Relaxed crystal structures

KLaCd2Te2S2 (P-3m1), relaxed in r2SCAN+rVV10:
{"group": "P-3m1", "cell": {"a": 4.487, "c": 14.701}, "sites": [["La", "1a", 0, 0, 0], ["K", "1b", 0, 0, 0.5], ["S", "2d", "1/3", "2/3", 0.0919], ["Cd", "2d", "1/3", "2/3", 0.2634], ["Te", "2d", "2/3", "1/3", 0.3402]]}

NaYCd2Te2Se2 (P-3m1), relaxed in r2SCAN+rVV10:
{"group": "P-3m1", "cell": {"a": 4.373, "c": 14.593}, "sites": [["Y", "1a", 0, 0, 0], ["Na", "1b", 0, 0, 0.5], ["Se", "2d", "1/3", "2/3", 0.0979], ["Cd", "2d", "1/3", "2/3", 0.2778], ["Te", "2d", "2/3", "1/3", 0.3619]]}

KLaCd2Te2S2 (R-3m), relaxed in r2SCAN+rVV10:
{"group": "R-3m", "cell": {"a": 4.5, "c": 43.868}, "sites": [["La", "3a", 0, 0, 0], ["K", "3b", 0, 0, 0.5], ["S", "6c", 0, 0, 0.3029], ["Cd", "6c", 0, 0, 0.2457], ["Te", "6c", 0, 0, 0.1132]]}

CsLaCd2Te2S2 (R-3m), relaxed in r2SCAN+rVV10:
{"group": "R-3m", "cell": {"a": 4.527, "c": 45.912}, "sites": [["La", "3a", 0, 0, 0], ["Cs", "3b", 0, 0, 0.5], ["S", "6c", 0, 0, 0.3047], ["Cd", "6c", 0, 0, 0.25], ["Te", "6c", 0, 0, 0.1071]]}

NaYCd2Te2Se2 (R-3m), relaxed in r2SCAN+rVV10:
{"group": "R-3m", "cell": {"a": 4.379, "c": 43.71}, "sites": [["Y", "3a", 0, 0, 0], ["Na", "3b", 0, 0, 0.5], ["Se", "6c", 0, 0, 0.3007], ["Cd", "6c", 0, 0, 0.2407], ["Te", "6c", 0, 0, 0.1206]]}

NaLaCd2Te2S2 (R-3m), relaxed in r2SCAN+rVV10:
{"group": "R-3m", "cell": {"a": 4.458, "c": 42.192}, "sites": [["La", "3a", 0, 0, 0], ["Na", "3b", 0, 0, 0.5], ["S", "6c", 0, 0, 0.3011], ["Cd", "6c", 0, 0, 0.2416], ["Te", "6c", 0, 0, 0.1195]]}

LiYCd2Te4 (P3m1), relaxed in r2SCAN+rVV10:
{"group": "P3m1", "cell": {"a": 4.492, "c": 15.237}, "sites": [["Y", "1a", 0, 0, 0], ["Te", "1c", "2/3", "1/3", 0.1067], ["Cd", "1c", "2/3", "1/3", 0.2948], ["Te", "1a", 0, 0, 0.3605], ["Li", "1a", 0, 0, 0.5352], ["Te", "1c", "2/3", "1/3", 0.6253], ["Cd", "1b", "1/3", "2/3", 0.7081], ["Te", "1b", "1/3", "2/3", 0.8886]]}

LiYCd2Te4 (P-3m1), relaxed in r2SCAN+rVV10:
{"group": "P-3m1", "cell": {"a": 4.446, "c": 14.839}, "sites": [["Y", "1a", 0, 0, 0], ["Li", "1b", 0, 0, 0.5], ["Te", "2d", "1/3", "2/3", 0.1134], ["Cd", "2d", "1/3", "2/3", 0.3017], ["Te", "2d", "2/3", "1/3", 0.3828]]}

CsYCd2Te4 (C2/m), relaxed in r2SCAN+rVV10:
{"group": "C2/m", "cell": {"a": 16.492, "b": 4.484, "c": 10.374, "beta": 129.36}, "sites": [["Y", "2a", 0, 0, 0], ["Cs", "2c", 0, 0, 0.5], ["Te", "4i", 0.5487, 0, 0.2466], ["Te", "4i", 0.2464, 0, 0.1995], ["Cd", "4i", 0.3314, 0, 0.0235]]}

Li2MgCd4SiTe8 (I-4m2), relaxed in r2SCAN+rVV10:
{"group": "I-4m2", "cell": {"a": 9.166, "c": 12.35}, "sites": [["Si", "2a", 0, 0, 0], ["Mg", "2b", 0, 0, 0.5], ["Li", "4f", 0, 0.5, 0.9943], ["Cd", "8h", 0.2328, 0.7328, 0.25], ["Te", "8i", 0.2301, 0, 0.118], ["Te", "8i", 0.2582, 0, 0.6096]]}

Li2Cd3SiTe6 (P1), relaxed in r2SCAN:
{"group": "P1", "cell": {"a": 8.07, "b": 8.011, "c": 8.026, "alpha": 59.74, "beta": 60.68, "gamma": 60.71}, "sites": [["Si", "1a", 0, 0, 0], ["Te", "1a", 0.8853, 0.8476, 0.8874], ["Te", "1a", 0.3782, 0.8787, 0.8663], ["Te", "1a", 0.8591, 0.3756, 0.8688], ["Te", "1a", 0.9124, 0.8439, 0.3783], ["Te", "1a", 0.2755, 0.2245, 0.2428], ["Te", "1a", 0.5127, 0.4701, 0.5163], ["Cd", "1a", 0.4755, 0.4798, 0.1761], ["Cd", "1a", 0.8976, 0.1548, 0.4833], ["Cd", "1a", 0.52, 0.8504, 0.4616], ["Li", "1a", 0.1469, 0.4689, 0.8715], ["Li", "1a", 0.5118, 0.1157, 0.8998]]}

Li2Cd3SiTe3S3 (P1), relaxed in r2SCAN:
{"group": "P1", "cell": {"a": 7.677, "b": 7.531, "c": 7.625, "alpha": 60.87, "beta": 61.3, "gamma": 58.62}, "sites": [["Si", "1a", 0, 0, 0], ["S", "1a", 0.8942, 0.8753, 0.8864], ["S", "1a", 0.3479, 0.8775, 0.8823], ["S", "1a", 0.8674, 0.3454, 0.8997], ["Te", "1a", 0.9228, 0.8197, 0.3919], ["Te", "1a", 0.2722, 0.2301, 0.2332], ["Te", "1a", 0.4845, 0.4696, 0.5337], ["Cd", "1a", 0.4832, 0.4884, 0.1558], ["Cd", "1a", 0.8985, 0.1504, 0.5045], ["Cd", "1a", 0.5056, 0.8492, 0.4966], ["Li", "1a", 0.0915, 0.4934, 0.885], ["Li", "1a", 0.5143, 0.06, 0.9096]]}

Li2Cd3GeTe3Se3 (P1), relaxed in r2SCAN:
{"group": "P1", "cell": {"a": 7.825, "b": 7.723, "c": 7.852, "alpha": 60.25, "beta": 61.09, "gamma": 59.66}, "sites": [["Ge", "1a", 0, 0, 0], ["Se", "1a", 0.8872, 0.8623, 0.8802], ["Se", "1a", 0.3722, 0.8729, 0.8684], ["Se", "1a", 0.8593, 0.3702, 0.8844], ["Te", "1a", 0.9231, 0.8187, 0.3915], ["Te", "1a", 0.2758, 0.2241, 0.2386], ["Te", "1a", 0.4966, 0.4656, 0.5262], ["Cd", "1a", 0.4797, 0.487, 0.1641], ["Cd", "1a", 0.8981, 0.1491, 0.493], ["Cd", "1a", 0.5147, 0.8439, 0.4813], ["Li", "1a", 0.116, 0.4822, 0.8823], ["Li", "1a", 0.5101, 0.0819, 0.907]]}

Na2Cd3GeTe3Se3 (P1), relaxed in r2SCAN:
{"group": "P1", "cell": {"a": 8.206, "b": 7.66, "c": 7.966, "alpha": 61.33, "beta": 62.32, "gamma": 58.97}, "sites": [["Ge", "1a", 0, 0, 0], ["Se", "1a", 0.9445, 0.8372, 0.8571], ["Se", "1a", 0.3522, 0.9278, 0.8898], ["Se", "1a", 0.8101, 0.3684, 0.8788], ["Te", "1a", 0.909, 0.8734, 0.3854], ["Te", "1a", 0.2676, 0.276, 0.2951], ["Te", "1a", 0.5541, 0.5125, 0.4891], ["Cd", "1a", 0.4992, 0.5367, 0.1568], ["Cd", "1a", 0.9284, 0.1704, 0.502], ["Cd", "1a", 0.5097, 0.8955, 0.508], ["Na", "1a", 0.1604, 0.4536, 0.6658], ["Na", "1a", 0.542, 0.1519, 0.9238]]}

Li2Cd3GeTe3Se2S (P1), relaxed in r2SCAN+rVV10:
{"group": "P1", "cell": {"a": 7.701, "b": 7.599, "c": 7.712, "alpha": 60.72, "beta": 61.83, "gamma": 59.75}, "sites": [["Ge", "1a", 0, 0, 0], ["S", "1a", 0.8911, 0.8692, 0.8824], ["Se", "1a", 0.3749, 0.874, 0.8699], ["Se", "1a", 0.8556, 0.3746, 0.8821], ["Te", "1a", 0.9288, 0.812, 0.3943], ["Te", "1a", 0.2718, 0.2247, 0.242], ["Te", "1a", 0.492, 0.461, 0.5375], ["Cd", "1a", 0.4792, 0.4861, 0.1685], ["Cd", "1a", 0.8981, 0.1437, 0.5048], ["Cd", "1a", 0.5169, 0.8413, 0.4837], ["Li", "1a", 0.1047, 0.4974, 0.8895], ["Li", "1a", 0.5226, 0.0742, 0.9146]]}

Li2Cd3GeTe4S2 (P1), relaxed in r2SCAN:
{"group": "P1", "cell": {"a": 7.836, "b": 7.649, "c": 7.847, "alpha": 60.8, "beta": 62.6, "gamma": 60.01}, "sites": [["Ge", "1a", 0, 0, 0], ["S", "1a", 0.8963, 0.8737, 0.8751], ["Te", "1a", 0.3957, 0.8712, 0.8616], ["S", "1a", 0.8561, 0.3505, 0.9103], ["Te", "1a", 0.9286, 0.8067, 0.3879], ["Te", "1a", 0.2712, 0.2225, 0.2391], ["Te", "1a", 0.5045, 0.4525, 0.5306], ["Cd", "1a", 0.4953, 0.4626, 0.1716], ["Cd", "1a", 0.905, 0.1324, 0.4974], ["Cd", "1a", 0.5244, 0.8379, 0.4644], ["Li", "1a", 0.0904, 0.4914, 0.8871], ["Li", "1a", 0.5412, 0.0987, 0.9087]]}

Li2Cd3GeTe3SeS2 (P1), relaxed in r2SCAN+rVV10:
{"group": "P1", "cell": {"a": 7.688, "b": 7.528, "c": 7.7, "alpha": 60.44, "beta": 61.75, "gamma": 59.42}, "sites": [["Ge", "1a", 0, 0, 0], ["S", "1a", 0.8928, 0.8689, 0.8802], ["Se", "1a", 0.3762, 0.877, 0.8642], ["S", "1a", 0.8611, 0.3589, 0.8926], ["Te", "1a", 0.9292, 0.8068, 0.3954], ["Te", "1a", 0.2714, 0.2305, 0.2329], ["Te", "1a", 0.4917, 0.4618, 0.5304], ["Cd", "1a", 0.4928, 0.482, 0.1559], ["Cd", "1a", 0.9006, 0.1432, 0.5008], ["Cd", "1a", 0.5158, 0.8443, 0.4784], ["Li", "1a", 0.0978, 0.4905, 0.8813], ["Li", "1a", 0.5249, 0.0767, 0.9085]]}

Li2Cd3GeTe3Se2S (Cm), relaxed in r2SCAN+rVV10:
{"group": "Cm", "cell": {"a": 7.587, "b": 13.307, "c": 6.975, "beta": 89.58}, "sites": [["Ge", "2a", 0, 0, 0], ["Li", "4b", -0.0154, 0.3431, -0.0046], ["S", "2a", 0.2861, 0, 0.9166], ["Se", "4b", 0.8471, 0.1494, 0.9176], ["Te", "2a", -0.0073, 0, 0.375], ["Te", "4b", -0.0116, 0.3352, 0.3922], ["Cd", "2a", 0.3266, 0, 0.5531], ["Cd", "4b", 0.8233, 0.1682, 0.54]]}
